Relaxed surfaces of MgTe (F-43m)

Miller indices refer to the conventional cell with roughly a = 6.4 Å. A slab's termination, or an adsorbate's site, needn't be the most stable one. Unless it was free, the lattice is the bulk crystal's, which may come from another functional.

A (100) slab (10 Mg and 10 Te atoms), relaxed in r2SCAN+rVV10:
20
Lattice="6.4701 0 0 0 6.4701 0 0 0 30.4953" pbc="T T F"
Te 1.764 1.753 8.864
Te 4.706 4.718 8.864
Mg 0 0 9.761
Mg 3.235 0 10.387
Mg 0 3.235 10.358
Te 4.934 1.555 12.059
Te 1.536 4.915 12.059
Mg 3.235 3.235 13.538
Mg 0 0 13.768
Te 1.705 1.618 15.248
Te 4.765 4.853 15.248
Mg 0 3.235 16.727
Mg 3.235 0 16.957
Te 4.934 1.68 18.437
Te 1.536 4.79 18.437
Mg 0 0 20.137
Mg 3.235 3.235 20.109
Mg 0 3.235 20.734
Te 1.764 1.482 21.631
Te 4.706 4.988 21.631

A (211) slab (24 Mg and 24 Te atoms), relaxed in r2SCAN+rVV10 with the first 20 atoms held:
48
Lattice="9.1501 0 0 0 11.2066 0 0 0 30.1685" pbc="T T F"
Te 0 4.669 12.443
Te 4.575 4.669 12.443
Mg 0 7.471 12.443
Mg 4.575 7.471 12.443
Te 2.288 0.934 13.764
Te 6.863 0.934 13.764
Mg 2.288 3.736 13.764
Mg 6.863 3.736 13.764
Mg 0 0 15.084
Mg 4.575 0 15.084
Te 0 8.405 15.084
Te 4.575 8.405 15.084
Te 2.288 4.669 16.405
Te 6.863 4.669 16.405
Mg 2.288 7.471 16.405
Mg 6.863 7.471 16.405
Te 0 0.934 17.726
Te 4.575 0.934 17.726
Mg 0 3.736 17.726
Mg 4.575 3.736 17.726
Te 0 8.182 7.121
Te 2.338 4.32 8.355
Te 6.812 4.32 8.355
Mg 1.855 6.889 8.647
Mg 7.295 6.889 8.647
Mg 0 9.599 9.374
Te 4.575 0.777 9.58
Mg 0 3.769 9.705
Mg 4.575 3.553 9.802
Te 0 0.969 9.998
Te 2.251 8.439 11.013
Te 6.899 8.439 11.013
Mg 2.439 0.188 11.113
Mg 6.711 0.188 11.113
Te 2.359 8.429 19.013
Te 6.791 8.429 19.013
Mg 2.274 0.05 19.127
Mg 6.876 0.05 19.127
Mg 0 7.396 19.869
Te 4.575 4.741 20.332
Te 0 4.682 20.419
Mg 4.575 7.59 20.632
Mg 2.359 3.34 21.106
Mg 6.792 3.34 21.106
Te 2.133 0.784 21.776
Te 7.017 0.784 21.776
Mg 4.575 10.822 22.354
Te 4.575 8.3 23.154

A (110) slab (10 Mg and 10 Te atoms), relaxed in r2SCAN+rVV10 with the first 4 atoms held:
20
Lattice="4.5751 0 0 0 6.4701 0 0 0 34.9078" pbc="T T F"
Mg 0 0 16.31
Te 2.288 1.618 16.31
Mg 2.288 3.235 18.598
Te 0 4.853 18.598
Te 2.288 1.754 7.056
Mg 0 0.464 7.766
Mg 2.288 3.219 9.399
Te 0 4.836 9.542
Te 2.288 1.624 11.736
Mg 0 0.004 11.813
Mg 2.288 3.226 14.025
Te 0 4.833 14.058
Te 2.288 1.598 20.85
Mg 0 6.461 20.882
Mg 2.288 3.239 23.095
Te 0 4.859 23.172
Te 2.288 1.601 25.366
Mg 0 6.454 25.509
Mg 2.288 3.699 27.142
Te 0 4.989 27.851
